Relaxed structures from a DFT study of the Σ51 (551)[1-10] symmetric tilt grain boundary in rock-salt TaC

They can include metastable forms and reference structures, such as a clean host or a free molecule. Learned potentials proposed many of the starting structures, and made any amorphous part.

One form of the boundary (40 C and 40 Ta atoms), relaxed in r2SCAN:
80
Lattice="3.155 0 0 1.5775 11.2657 0 0 0 25.4537" pbc="T T T"
Ta 3.155 4.346 0.163
C 3.155 2.13 0.508
Ta 1.578 11.169 0.757
C 1.578 8.96 0.96
Ta 1.578 6.761 1.297
C 1.578 4.548 1.745
Ta 1.578 2.334 2.047
C 1.578 0.147 2.304
Ta 3.155 9.211 2.526
C 3.155 6.964 2.838
Ta 3.155 4.726 3.338
C 3.155 2.57 3.684
Ta 3.155 0.389 3.846
C 1.578 9.407 4.063
Ta 1.578 7.185 4.371
C 1.578 4.971 4.874
Ta 1.578 2.796 5.353
C 1.578 0.59 5.471
Ta 3.155 9.669 5.604
C 3.155 7.404 5.854
Ta 3.155 5.176 6.396
C 3.155 3.009 7.04
Ta 3.155 0.728 7.093
C 1.578 9.806 7.126
Ta 1.578 7.642 7.205
C 1.578 5.774 8.131
C 1.578 0.769 8.685
Ta 1.578 3.01 8.687
Ta 3.155 9.799 8.667
C 1.578 5.151 9.401
Ta 1.578 7.318 9.945
C 1.578 9.584 10.17
Ta 3.155 0.574 10.276
C 3.155 2.75 10.462
Ta 3.155 4.882 10.968
C 3.155 7.154 11.354
Ta 3.155 9.381 11.655
C 1.578 0.33 11.88
Ta 1.578 2.522 12.135
C 1.578 4.714 12.487
Ta 1.578 6.92 12.89
C 1.578 9.136 13.235
Ta 3.155 0.096 13.484
C 3.155 2.306 13.687
Ta 3.155 4.505 14.024
C 3.155 6.717 14.471
Ta 3.155 8.932 14.774
C 3.155 11.119 15.03
Ta 1.578 2.055 15.253
C 1.578 4.301 15.565
Ta 1.578 6.54 16.065
C 1.578 8.696 16.411
Ta 1.578 10.876 16.573
C 3.155 1.859 16.79
Ta 3.155 4.081 17.098
C 3.155 6.295 17.601
Ta 3.155 8.469 18.08
C 3.155 10.676 18.198
Ta 1.578 1.597 18.33
C 1.578 3.861 18.581
Ta 1.578 6.09 19.123
C 1.578 8.257 19.767
Ta 1.578 10.537 19.82
C 3.155 1.46 19.853
Ta 3.155 3.624 19.931
C 3.155 5.492 20.858
Ta 1.578 1.467 21.393
Ta 3.155 8.256 21.414
C 3.155 10.497 21.412
C 3.155 6.115 22.127
Ta 3.155 3.948 22.672
C 3.155 1.682 22.897
Ta 1.578 10.692 23.003
C 1.578 8.516 23.188
Ta 1.578 6.383 23.695
C 1.578 4.112 24.081
Ta 1.578 1.885 24.382
C 3.155 10.936 24.607
Ta 3.155 8.744 24.862
C 3.155 6.551 25.214

One form of the boundary (40 C and 40 Ta atoms), relaxed in r2SCAN:
80
Lattice="3.155 0 0 1.5775 11.2657 0 0 0 25.3168" pbc="T T T"
C 3.155 4.43 0.232
Ta 3.155 2.201 0.548
C 0 0 0.778
Ta 1.578 9.065 1.009
C 1.578 6.835 1.324
Ta 1.578 4.597 1.772
C 1.578 2.447 2.16
Ta 1.578 0.27 2.308
C 3.155 9.271 2.546
Ta 3.155 7.014 2.874
C 3.155 4.842 3.373
Ta 3.155 2.687 3.771
C 3.155 0.452 3.922
Ta 1.578 9.506 4.088
C 1.578 7.278 4.343
Ta 1.578 5.088 5
C 1.578 2.793 5.339
Ta 1.578 0.6 5.538
C 3.155 9.67 5.577
Ta 3.155 7.485 5.776
C 3.155 0.738 7.107
Ta 3.155 3.167 7.107
C 1.578 4.774 7.107
C 1.578 6.268 7.107
Ta 1.578 9.757 7.107
Ta 3.155 7.485 8.438
C 3.155 9.67 8.637
Ta 1.578 0.6 8.676
C 1.578 2.793 8.875
Ta 1.578 5.088 9.214
C 1.578 7.278 9.871
Ta 1.578 9.506 10.126
C 3.155 0.452 10.293
Ta 3.155 2.687 10.443
C 3.155 4.842 10.842
Ta 3.155 7.014 11.34
C 3.155 9.271 11.669
Ta 1.578 0.27 11.906
C 1.578 2.447 12.055
Ta 1.578 4.597 12.443
C 1.578 6.835 12.89
Ta 1.578 9.065 13.206
C 0 0 13.436
Ta 3.155 2.201 13.667
C 3.155 4.43 13.983
Ta 3.155 6.668 14.43
C 3.155 8.819 14.818
Ta 3.155 10.996 14.966
C 1.578 1.995 15.204
Ta 1.578 4.251 15.532
C 1.578 6.424 16.031
Ta 1.578 8.579 16.43
C 1.578 10.814 16.58
Ta 3.155 1.76 16.747
C 3.155 3.988 17.002
Ta 3.155 6.178 17.658
C 3.155 8.473 17.998
C 1.578 1.596 18.236
Ta 3.155 10.666 18.196
Ta 1.578 3.78 18.435
Ta 3.155 1.509 19.766
C 3.155 4.997 19.766
C 3.155 6.491 19.766
Ta 1.578 8.098 19.766
C 1.578 10.528 19.766
Ta 1.578 3.78 21.097
C 1.578 1.596 21.296
Ta 3.155 10.666 21.335
C 3.155 8.473 21.533
Ta 3.155 6.178 21.873
C 3.155 3.988 22.529
Ta 3.155 1.76 22.784
C 1.578 10.814 22.951
Ta 1.578 8.579 23.101
C 1.578 6.424 23.5
Ta 1.578 4.251 23.999
C 1.578 1.995 24.327
Ta 3.155 10.996 24.565
C 3.155 8.819 24.713
Ta 3.155 6.668 25.101

One form of the boundary (38 C and 38 Ta atoms), relaxed in r2SCAN:
76
Lattice="3.155 0 0 1.5775 11.2657 0 0 0 24.1434" pbc="T T T"
Ta 3.155 8.77 0.192
C 3.155 6.603 0.437
Ta 3.155 4.46 0.844
C 3.155 2.237 1.176
Ta 0 0 1.444
C 1.578 9.028 1.712
Ta 1.578 6.806 2.045
C 1.578 4.662 2.451
Ta 1.578 2.496 2.697
C 1.578 0.228 2.955
Ta 3.155 9.204 3.257
C 3.155 7.044 3.692
Ta 3.155 4.903 4.071
C 3.155 2.678 4.294
Ta 3.155 0.459 4.48
C 1.578 9.478 4.723
Ta 1.578 7.288 5.373
C 1.578 5.021 5.668
Ta 1.578 2.847 5.898
C 1.578 0.631 5.963
Ta 3.155 9.695 6.154
Ta 3.155 0.726 7.48
C 3.155 2.979 7.48
Ta 3.155 5.376 7.48
C 1.578 6.975 7.48
C 1.578 8.47 7.48
Ta 3.155 9.695 8.805
C 1.578 0.631 8.997
Ta 1.578 2.847 9.062
C 1.578 5.021 9.292
Ta 1.578 7.288 9.587
C 1.578 9.478 10.237
Ta 3.155 0.459 10.48
C 3.155 2.678 10.666
Ta 3.155 4.903 10.889
C 3.155 7.044 11.267
Ta 3.155 9.204 11.703
C 1.578 0.228 12.004
Ta 1.578 2.496 12.263
C 1.578 4.662 12.509
Ta 1.578 6.806 12.915
C 1.578 9.028 13.248
Ta 0 0 13.516
C 3.155 2.237 13.784
Ta 3.155 4.46 14.116
C 3.155 6.603 14.523
Ta 3.155 8.77 14.768
C 3.155 11.037 15.027
Ta 1.578 2.062 15.328
C 1.578 4.222 15.764
Ta 1.578 6.362 16.143
C 1.578 8.588 16.366
Ta 1.578 10.807 16.552
C 3.155 1.788 16.795
Ta 3.155 3.978 17.445
C 3.155 6.244 17.74
Ta 3.155 8.418 17.97
C 3.155 10.635 18.034
Ta 1.578 1.57 18.226
C 3.155 2.796 19.552
C 3.155 4.29 19.552
Ta 1.578 5.89 19.552
C 1.578 8.287 19.552
Ta 1.578 10.54 19.552
Ta 1.578 1.57 20.877
Ta 3.155 8.418 21.134
C 3.155 10.635 21.069
C 3.155 6.244 21.363
Ta 3.155 3.978 21.659
C 3.155 1.788 22.308
Ta 1.578 10.807 22.552
C 1.578 8.588 22.737
Ta 1.578 6.362 22.96
C 1.578 4.222 23.339
Ta 1.578 2.062 23.775
C 3.155 11.037 24.076

One form of the boundary (80 C and 80 Ta atoms), relaxed in r2SCAN:
160
Lattice="6.31 0 0 1.5775 11.2657 0 0 0 25.6274" pbc="T T T"
C 2.365 10.02 0.17
C 5.519 10.016 0.179
Ta 2.365 7.783 0.481
Ta 5.514 7.797 0.486
C 2.361 5.582 0.721
C 5.522 5.582 0.719
Ta 2.374 3.374 0.968
Ta 5.515 3.39 0.976
C 2.362 1.163 1.27
C 5.52 1.164 1.275
Ta 3.943 10.221 1.73
Ta 7.101 10.237 1.75
C 3.94 8.024 2.049
C 7.096 8.027 2.056
Ta 3.946 5.833 2.286
Ta 7.087 5.811 2.287
C 0.784 3.59 2.506
C 3.942 3.598 2.507
Ta 0.768 1.357 2.835
Ta 3.958 1.366 2.839
C 2.359 10.422 3.287
C 5.525 10.424 3.283
Ta 2.33 8.217 3.555
Ta 5.553 8.214 3.564
C 2.363 6.064 3.897
C 5.52 6.064 3.896
Ta 2.348 3.889 4.061
Ta 5.521 3.884 4.07
C 2.361 1.583 4.319
C 5.524 1.593 4.34
Ta 7.089 10.535 4.84
Ta 3.942 10.672 4.791
C 7.098 8.486 5.357
Ta 3.943 6.223 5.526
Ta 7.088 6.342 5.507
C 0.783 4.048 5.596
C 3.943 4.067 5.591
Ta 3.898 1.855 5.735
Ta 0.827 1.789 5.75
C 2.425 10.859 6.392
C 5.483 10.879 6.39
C 2.368 2.07 7.145
Ta 2.358 4.198 7.13
Ta 5.534 4.192 7.129
C 5.513 6.448 7.115
C 2.381 6.479 7.116
Ta 2.296 8.8 7.313
Ta 5.607 8.813 7.294
C 5.551 11.04 7.821
C 2.333 11.056 7.816
Ta 0.847 1.919 8.582
Ta 3.896 1.914 8.574
C 0.791 4.113 8.67
C 3.945 4.12 8.665
Ta 3.959 6.338 8.724
Ta 7.104 6.318 8.684
C 7.101 8.546 8.911
C 3.948 8.56 8.872
Ta 3.945 10.68 9.443
Ta 7.105 10.742 9.406
C 2.371 1.693 9.982
C 5.525 1.664 9.953
Ta 5.521 3.912 10.189
Ta 2.371 3.981 10.205
C 2.369 6.149 10.341
C 5.523 6.135 10.344
Ta 5.527 8.328 10.548
Ta 2.369 8.317 10.568
C 2.368 10.51 10.971
C 5.525 10.511 10.975
Ta 0.784 1.459 11.447
Ta 3.957 1.461 11.438
C 0.789 3.69 11.757
C 3.95 3.688 11.76
Ta 3.947 5.924 11.971
Ta 7.091 5.932 11.955
C 3.946 8.112 12.167
C 7.101 8.109 12.174
Ta 3.946 10.292 12.521
Ta 7.101 10.281 12.506
C 2.369 1.249 12.992
C 5.523 1.246 12.984
Ta 2.373 3.469 13.299
Ta 5.523 3.483 13.294
C 2.365 5.684 13.533
C 5.526 5.683 13.535
Ta 2.372 7.875 13.79
Ta 5.514 7.892 13.782
C 2.368 10.102 14.089
C 5.525 10.102 14.084
Ta 3.945 1.044 14.543
Ta 0.787 1.029 14.563
C 0.791 3.239 14.87
C 3.947 3.241 14.863
Ta 3.942 5.433 15.1
Ta 0.801 5.455 15.1
C 3.945 7.668 15.32
C 7.103 7.675 15.32
Ta 7.119 9.908 15.649
Ta 3.929 9.899 15.652
C 2.362 0.842 16.096
C 5.529 0.843 16.1
Ta 5.558 3.049 16.369
Ta 2.334 3.052 16.377
C 2.367 5.201 16.709
C 5.524 5.202 16.711
Ta 2.367 7.382 16.884
Ta 5.539 7.377 16.875
C 5.527 9.683 17.133
C 2.364 9.673 17.154
Ta 3.945 0.593 17.605
Ta 0.799 0.731 17.654
C 0.79 2.779 18.171
Ta 0.8 4.923 18.32
Ta 3.945 5.043 18.34
C 3.944 7.199 18.405
C 7.104 7.218 18.41
Ta 3.989 9.411 18.549
Ta 7.061 9.477 18.564
C 2.405 0.386 19.204
C 5.462 0.407 19.205
C 2.375 4.817 19.929
C 5.507 4.787 19.929
Ta 2.354 7.074 19.943
Ta 5.529 7.068 19.944
C 5.519 9.195 19.959
Ta 2.28 2.453 20.107
Ta 5.591 2.465 20.127
C 2.337 0.226 20.635
C 5.554 0.209 20.629
Ta 7.041 9.346 21.396
Ta 3.992 9.352 21.387
Ta 0.784 4.947 21.498
Ta 3.929 4.928 21.537
C 3.943 7.146 21.479
C 7.096 7.153 21.484
C 0.787 2.72 21.725
C 3.939 2.705 21.686
Ta 0.782 0.524 22.22
Ta 3.942 0.586 22.257
C 2.363 9.602 22.767
C 5.517 9.573 22.796
Ta 5.516 7.284 23.018
Ta 2.367 7.354 23.003
C 2.364 5.13 23.158
C 5.519 5.117 23.155
Ta 2.36 2.938 23.361
Ta 5.519 2.949 23.382
C 2.363 0.754 23.788
C 5.519 0.755 23.785
Ta 3.931 9.804 24.252
Ta 7.103 9.806 24.261
C 3.938 7.577 24.573
C 7.098 7.575 24.571
Ta 0.796 5.334 24.768
Ta 3.94 5.341 24.785
C 0.787 3.156 24.988
C 3.941 3.154 24.981
Ta 0.786 0.985 25.32
Ta 3.942 0.974 25.335

The cleaved cell (40 C and 40 Ta atoms, net moment 1.1 μB), relaxed in r2SCAN:
80
Lattice="3.155 0 0 1.5775 11.2657 0 0 0 38.4537" pbc="T T F"
C 1.58 4.529 7.11
Ta 3.158 9.85 7.097
C 1.58 0.574 7.301
C 1.58 5.808 7.328
Ta 1.58 2.614 7.676
Ta 1.58 7.501 8.35
C 1.58 9.619 8.503
Ta 3.158 0.438 8.832
C 3.158 2.696 9.065
Ta 3.158 4.963 9.079
C 3.158 7.175 9.741
Ta 3.158 9.419 10.087
C 1.58 0.311 10.426
Ta 1.58 2.543 10.621
C 1.58 4.753 10.8
Ta 1.58 6.926 11.289
C 1.58 9.157 11.661
Ta 3.158 0.108 11.99
C 3.158 2.331 12.159
Ta 3.158 4.543 12.443
C 3.158 6.735 12.851
Ta 3.158 8.918 13.215
C 3.158 11.126 13.508
Ta 1.58 2.094 13.724
C 1.58 4.33 13.973
Ta 1.58 6.554 14.444
C 1.58 8.707 14.844
Ta 1.58 10.883 15.022
C 3.158 1.878 15.239
Ta 3.158 4.119 15.497
C 3.158 6.321 16.011
Ta 3.158 8.483 16.519
C 3.158 10.695 16.647
Ta 1.58 1.619 16.783
C 1.58 3.9 17
Ta 1.58 6.115 17.57
C 1.58 8.296 18.177
C 3.158 1.486 18.29
Ta 1.58 10.57 18.262
Ta 3.158 3.666 18.353
C 3.158 5.562 19.28
Ta 1.58 1.502 19.815
Ta 3.158 8.176 19.777
C 3.158 10.493 19.846
C 3.158 6.118 20.596
Ta 3.158 3.959 21.103
C 3.158 1.68 21.314
Ta 1.58 10.67 21.439
C 1.58 8.511 21.638
Ta 1.58 6.413 22.158
C 1.58 4.12 22.512
Ta 1.58 1.881 22.801
C 3.158 10.932 23.025
Ta 3.158 8.749 23.359
C 3.158 6.557 23.686
Ta 3.158 4.359 24.033
C 3.158 2.122 24.366
Ta 1.58 11.147 24.592
C 1.58 8.961 24.906
Ta 1.58 6.767 25.213
C 1.58 4.569 25.62
Ta 1.58 2.345 25.88
C 1.58 0.131 26.172
Ta 3.158 9.178 26.444
C 3.158 6.988 26.832
Ta 3.158 4.769 27.196
C 3.158 2.573 27.437
Ta 3.158 0.372 27.746
C 1.58 9.41 28.017
Ta 1.58 7.232 28.454
C 1.58 5.013 28.762
Ta 1.58 2.794 29.056
C 1.58 0.59 29.306
Ta 3.158 9.675 29.634
C 3.158 7.447 30.02
Ta 3.158 5.089 30.2
C 3.158 2.997 30.586
Ta 3.158 0.81 30.663
C 1.58 9.872 31.138
Ta 1.58 7.847 31.356

The cleaved cell (40 C and 40 Ta atoms, net moment 0.9 μB), relaxed in r2SCAN with forces of up to 0.21 eV/Å left:
80
Lattice="3.155 0 0 1.5775 11.2657 0 0 0 38.4537" pbc="T T F"
Ta 1.58 7.563 7.117
C 1.58 9.594 7.318
Ta 3.158 0.54 7.776
C 3.158 2.732 7.844
Ta 3.158 4.836 8.22
C 3.158 7.186 8.451
Ta 3.158 9.41 8.824
C 1.58 0.327 9.131
Ta 1.58 2.533 9.373
C 1.58 4.75 9.664
Ta 1.58 6.966 10.015
C 1.58 9.142 10.45
Ta 3.158 0.099 10.695
C 3.158 2.313 10.975
Ta 3.158 4.516 11.231
C 3.158 6.729 11.643
Ta 3.158 8.91 12.013
C 3.158 11.118 12.272
Ta 1.58 2.07 12.528
C 1.58 4.316 12.785
Ta 1.58 6.521 13.279
C 1.58 8.694 13.612
Ta 1.58 10.875 13.849
C 3.158 1.86 14.024
Ta 3.158 4.096 14.34
C 3.158 6.297 14.813
Ta 3.158 8.475 15.24
C 3.158 10.674 15.434
Ta 1.58 1.599 15.553
C 1.58 3.87 15.814
Ta 1.58 6.099 16.347
C 1.58 8.25 16.976
Ta 1.58 10.533 17.034
C 3.158 1.456 17.089
Ta 3.158 3.617 17.165
C 3.158 5.508 18.076
Ta 1.58 1.453 18.626
C 3.158 10.479 18.634
Ta 3.158 8.229 18.657
C 3.158 6.106 19.367
Ta 3.158 3.958 19.906
C 3.158 1.675 20.108
Ta 1.58 10.671 20.228
C 1.58 8.503 20.431
Ta 1.58 6.38 20.932
C 1.58 4.105 21.314
Ta 1.58 1.87 21.579
C 3.158 10.92 21.816
Ta 3.158 8.736 22.109
C 3.158 6.544 22.474
Ta 3.158 4.339 22.857
C 3.158 2.112 23.159
Ta 1.58 11.142 23.411
C 1.58 8.941 23.666
Ta 1.58 6.755 24.028
C 1.58 4.554 24.427
Ta 1.58 2.338 24.692
C 1.58 0.109 24.936
Ta 3.158 9.155 25.225
C 3.158 6.963 25.618
Ta 3.158 4.764 25.995
C 3.158 2.562 26.252
Ta 3.158 0.35 26.46
C 1.58 9.392 26.797
Ta 1.58 7.162 27.182
C 1.58 4.988 27.621
Ta 1.58 2.768 27.799
C 1.58 0.544 28.009
Ta 3.158 9.654 28.369
C 3.158 7.419 28.719
Ta 3.158 5.208 29.341
C 3.158 2.938 29.361
Ta 3.158 0.685 29.6
C 1.58 9.87 29.945
Ta 1.58 7.748 30.118
Ta 1.58 2.855 30.746
C 1.58 0.817 31.137
C 1.58 6.044 31.128
C 1.58 4.766 31.333
Ta 3.158 10.088 31.337
